Relaxed structures from a DFT study of interstitial C next to interstitial H in Si (Fd-3m)

They can include metastable forms, forms that only their symmetry keeps from distorting, and reference structures, such as a clean host or a free molecule. Many lattices were held, and may come from another functional. Learned potentials proposed many of the starting structures, and made any amorphous part.

A supercell with the defect (1 C, 1 H and 64 Si atoms, charge +1), relaxed in r2SCAN:
66
Lattice="10.8884 0 0 0 0 10.8885 0 -10.8885 0" pbc="T T T"
Si 2.072 -3.375 0.027
Si 0.7 -10.239 0.668
Si 6.129 -10.204 0.669
Si 3.39 -7.458 0.659
Si 8.84 -7.493 0.681
Si 6.094 -4.744 0.668
Si 8.875 -2.054 0.659
Si 0.568 -4.876 0.826
Si 3.542 -1.904 0.972
Si 10.21 -8.874 2.014
Si 4.768 -8.821 2.008
Si 7.46 -6.123 2.014
Si 7.512 -0.677 2.009
Si 2.054 -6.169 2.105
Si 10.164 -3.389 2.105
Si 4.845 -3.422 2.162
Si 2.022 -0.6 2.161
Si 8.842 -10.209 3.392
Si 3.429 -10.139 3.435
Si 0.66 -7.524 3.403
Si 6.124 -7.49 3.392
Si 3.404 -4.775 3.441
Si 8.808 -4.784 3.403
Si 0.669 -2.04 3.441
Si 6.194 -2.015 3.436
Si 10.174 -6.159 4.73
Si 4.8 -0.643 4.745
Si 2.052 -8.813 4.769
Si 7.483 -8.849 4.756
Si 4.776 -6.142 4.77
Si 2.043 -3.402 4.773
Si 7.52 -3.392 4.77
Si 10.19 -0.668 4.77
Si 0.661 -10.16 6.085
Si 6.136 -10.196 6.146
Si 3.412 -7.496 6.136
Si 8.832 -7.501 6.132
Si 0.645 -4.799 6.062
Si 6.172 -4.784 6.085
Si 3.431 -2.013 6.072
Si 8.836 -2.032 6.136
Si 1.987 -6.162 7.422
Si 10.17 -3.458 7.422
Si 4.841 -3.393 7.377
Si 2.051 -0.604 7.377
Si 10.198 -8.853 7.487
Si 4.764 -8.848 7.505
Si 7.48 -6.135 7.487
Si 7.485 -0.68 7.505
Si 3.313 -4.674 8.601
Si 0.769 -2.13 8.601
Si 3.382 -10.214 8.849
Si 0.675 -7.502 8.845
Si 8.83 -4.769 8.845
Si 6.118 -2.061 8.849
Si 8.891 -10.254 8.861
Si 6.078 -7.442 8.862
C 2.302 -3.141 9.148
H 3.077 -2.367 9.091
Si 2.04 -8.846 10.209
Si 7.49 -8.842 10.193
Si 10.193 -6.139 10.181
Si 4.65 -6.006 10.169
Si 7.487 -3.404 10.209
Si 10.325 -0.793 10.169
Si 4.756 -0.688 10.213

A supercell with the defect (1 C, 1 H and 64 Si atoms, charge +1), relaxed in HSE06:
66
Lattice="10.8884 0 0 0 0 10.8885 0 -10.8885 0" pbc="T T T"
Si 2.074 -3.373 0.029
Si 0.699 -10.239 0.667
Si 6.129 -10.204 0.669
Si 3.39 -7.458 0.66
Si 8.84 -7.493 0.681
Si 6.094 -4.745 0.667
Si 8.874 -2.055 0.66
Si 0.566 -4.878 0.828
Si 3.546 -1.9 0.975
Si 10.21 -8.873 2.014
Si 4.768 -8.821 2.008
Si 7.46 -6.123 2.014
Si 7.512 -0.677 2.009
Si 2.055 -6.168 2.104
Si 10.165 -3.389 2.104
Si 4.846 -3.422 2.162
Si 2.022 -0.599 2.161
Si 8.842 -10.209 3.392
Si 3.428 -10.139 3.435
Si 0.66 -7.525 3.403
Si 6.124 -7.49 3.392
Si 3.403 -4.774 3.441
Si 8.808 -4.784 3.403
Si 0.67 -2.041 3.441
Si 6.194 -2.016 3.436
Si 10.173 -6.159 4.728
Si 4.799 -0.645 4.745
Si 2.051 -8.812 4.77
Si 7.483 -8.849 4.755
Si 4.776 -6.141 4.769
Si 2.042 -3.401 4.774
Si 7.521 -3.393 4.77
Si 10.191 -0.668 4.769
Si 0.661 -10.162 6.085
Si 6.135 -10.197 6.145
Si 3.412 -7.496 6.135
Si 8.832 -7.501 6.132
Si 0.644 -4.8 6.062
Si 6.171 -4.783 6.085
Si 3.43 -2.014 6.075
Si 8.837 -2.032 6.135
Si 1.986 -6.162 7.421
Si 10.17 -3.458 7.421
Si 4.839 -3.393 7.378
Si 2.051 -0.605 7.378
Si 10.198 -8.854 7.486
Si 4.764 -8.848 7.505
Si 7.479 -6.135 7.486
Si 7.484 -0.68 7.504
Si 3.312 -4.673 8.601
Si 0.77 -2.132 8.601
Si 3.382 -10.214 8.849
Si 0.674 -7.503 8.844
Si 8.829 -4.769 8.844
Si 6.118 -2.061 8.849
Si 8.89 -10.256 8.862
Si 6.077 -7.442 8.862
H 3.08 -2.364 9.091
C 2.305 -3.139 9.153
Si 2.04 -8.845 10.209
Si 7.49 -8.842 10.192
Si 10.193 -6.139 10.18
Si 4.649 -6.006 10.169
Si 7.487 -3.404 10.209
Si 10.326 -0.794 10.169
Si 4.757 -0.687 10.212

A supercell with the defect (1 C, 1 H and 64 Si atoms, charge +1), relaxed in PBEsol:
66
Lattice="10.8884 0 0 0 0 10.8885 0 -10.8885 0" pbc="T T T"
Si 2.079 -3.371 0.036
Si 0.699 -10.243 0.666
Si 6.126 -10.207 0.663
Si 3.39 -7.455 0.658
Si 8.838 -7.495 0.686
Si 6.09 -4.745 0.667
Si 8.878 -2.054 0.657
Si 0.561 -4.883 0.818
Si 3.555 -1.893 0.983
Si 10.211 -8.878 2.014
Si 4.767 -8.821 2.003
Si 7.456 -6.122 2.013
Si 7.511 -0.677 2.003
Si 2.053 -6.167 2.103
Si 10.166 -3.391 2.103
Si 4.85 -3.426 2.17
Si 2.019 -0.598 2.166
Si 8.839 -10.21 3.39
Si 3.431 -10.134 3.436
Si 0.659 -7.526 3.401
Si 6.122 -7.493 3.391
Si 3.399 -4.774 3.441
Si 8.807 -4.785 3.401
Si 0.67 -2.045 3.441
Si 6.2 -2.013 3.438
Si 10.17 -6.163 4.727
Si 4.8 -0.644 4.745
Si 7.481 -8.851 4.755
Si 2.054 -8.808 4.771
Si 4.773 -6.144 4.767
Si 2.042 -3.402 4.78
Si 7.526 -3.39 4.772
Si 10.188 -0.671 4.767
Si 0.655 -10.158 6.078
Si 6.136 -10.196 6.148
Si 3.413 -7.494 6.142
Si 8.829 -7.503 6.133
Si 0.642 -4.802 6.061
Si 6.175 -4.789 6.078
Si 3.431 -2.013 6.077
Si 8.839 -2.031 6.143
Si 1.981 -6.162 7.426
Si 10.171 -3.463 7.426
Si 4.846 -3.397 7.373
Si 2.047 -0.599 7.373
Si 10.194 -8.857 7.488
Si 4.764 -8.849 7.51
Si 7.475 -6.139 7.488
Si 7.483 -0.68 7.509
Si 3.31 -4.667 8.601
Si 0.776 -2.134 8.602
Si 3.377 -10.215 8.848
Si 0.672 -7.508 8.844
Si 8.823 -4.771 8.844
Si 6.118 -2.066 8.849
Si 8.892 -10.259 8.868
Si 6.072 -7.439 8.869
C 2.322 -3.121 9.146
H 3.108 -2.334 9.083
Si 2.039 -8.846 10.212
Si 7.49 -8.842 10.192
Si 10.185 -6.146 10.176
Si 4.641 -5.997 10.166
Si 7.486 -3.405 10.212
Si 10.334 -0.802 10.165
Si 4.753 -0.691 10.205

A supercell with the defect (1 C, 1 H and 64 Si atoms, charge +1), relaxed in RPBE:
66
Lattice="10.8884 0 0 0 0 10.8885 0 -10.8885 0" pbc="T T T"
Si 2.076 -3.373 0.042
Si 0.699 -10.242 0.665
Si 6.128 -10.204 0.665
Si 3.39 -7.457 0.658
Si 8.839 -7.494 0.681
Si 6.091 -4.745 0.665
Si 8.876 -2.054 0.658
Si 0.561 -4.884 0.825
Si 3.554 -1.893 0.98
Si 10.21 -8.876 2.012
Si 4.768 -8.821 2.005
Si 7.457 -6.123 2.012
Si 7.511 -0.676 2.005
Si 2.054 -6.169 2.105
Si 10.164 -3.389 2.105
Si 4.848 -3.425 2.165
Si 2.02 -0.598 2.163
Si 8.84 -10.209 3.39
Si 3.43 -10.136 3.434
Si 0.658 -7.526 3.402
Si 6.124 -7.492 3.391
Si 3.401 -4.773 3.441
Si 8.807 -4.785 3.401
Si 0.671 -2.043 3.441
Si 6.197 -2.013 3.436
Si 10.17 -6.162 4.729
Si 4.8 -0.644 4.744
Si 7.482 -8.851 4.755
Si 2.053 -8.81 4.77
Si 4.775 -6.143 4.767
Si 2.042 -3.402 4.777
Si 7.523 -3.39 4.77
Si 10.189 -0.669 4.767
Si 0.656 -10.158 6.08
Si 6.136 -10.196 6.146
Si 3.414 -7.495 6.138
Si 8.83 -7.503 6.133
Si 0.643 -4.801 6.061
Si 6.176 -4.788 6.08
Si 3.431 -2.013 6.075
Si 8.838 -2.03 6.138
Si 1.984 -6.163 7.423
Si 10.169 -3.461 7.423
Si 4.845 -3.395 7.374
Si 2.048 -0.6 7.374
Si 10.195 -8.855 7.489
Si 4.764 -8.848 7.507
Si 7.477 -6.139 7.489
Si 7.484 -0.68 7.507
Si 3.315 -4.675 8.603
Si 0.767 -2.128 8.603
Si 3.38 -10.213 8.848
Si 0.675 -7.506 8.844
Si 8.827 -4.769 8.844
Si 6.119 -2.063 8.848
Si 8.891 -10.257 8.866
Si 6.074 -7.44 8.867
H 3.094 -2.349 9.092
C 2.313 -3.129 9.15
Si 2.04 -8.846 10.211
Si 7.49 -8.842 10.191
Si 10.189 -6.143 10.177
Si 4.645 -6.003 10.167
Si 7.486 -3.404 10.211
Si 10.328 -0.798 10.167
Si 4.756 -0.688 10.207
